Relaxed structures from a DFT study of gaseous SbH2(SiH3); name: dihydrido(silyl)antimony

They can include metastable forms and fragments. An ion may have rearranged or come apart. Learned potentials proposed many of the starting structures.

The neutral form of SbH2(SiH3) (5 H, 1 Sb and 1 Si atoms, singlet), relaxed in ωB97X-D3(BJ):
7
pbc="F F F"
Sb 0.687 -0.223 -1.523
H 0.442 -1.873 -1.195
H -0.908 -0.027 -2.077
Si 0.028 0.422 0.843
H -0.188 1.889 0.894
H 1.143 0.076 1.76
H -1.204 -0.265 1.298

The cation of SbH2(SiH3) (5 H, 1 Sb and 1 Si atoms, charge +1, doublet), relaxed in ωB97X-D3(BJ):
7
pbc="F F F"
Sb -0.131 -0.313 -1.378
H -0.281 -1.964 -1.598
H -1.56 0.302 -1.992
Si 0.444 0.429 1.025
H 0.504 1.891 0.893
H 1.727 -0.25 1.262
H -0.704 -0.096 1.786

The anion of SbH2(SiH3) (5 H, 1 Sb and 1 Si atoms, charge -1, doublet), relaxed in ωB97X-D3(BJ):
7
pbc="F F F"
Sb 0.894 -1.402 -0.936
H 0.696 -2.392 0.443
H -0.615 -1.885 -1.575
Si -0.307 0.902 0.423
H -1.353 1.653 1.284
H -0.273 1.813 -0.786
H 0.958 1.311 1.148

The neutral form of SbH(SiH3) (4 H, 1 Sb and 1 Si atoms, doublet), relaxed in ωB97X-D3(BJ):
6
pbc="F F F"
Sb 1.163 -1.537 0.385
H 0.008 -1.798 1.61
Si -0.104 0.52 -0.378
H -1.499 0.171 -0.744
H -0.136 1.544 0.695
H 0.569 1.099 -1.568

The cation of SbH(SiH3) (4 H, 1 Sb and 1 Si atoms, charge +1, singlet), relaxed in ωB97X-D3(BJ):
6
pbc="F F F"
Sb -0.252 -0.302 1.702
H -0.39 -1.845 1.005
Si -0.249 0.543 -0.576
H -0.302 -0.346 -1.749
H 0.05 1.965 -0.819
H 1.143 -0.014 0.437

The anion of SbH(SiH3) (4 H, 1 Sb and 1 Si atoms, charge -1, singlet), relaxed in ωB97X-D3(BJ):
6
pbc="F F F"
Sb 1.086 -1.605 0.469
H -0.072 -1.786 1.726
Si -0.059 0.447 -0.36
H -1.475 0.318 -0.854
H -0.157 1.628 0.569
H 0.677 0.998 -1.549
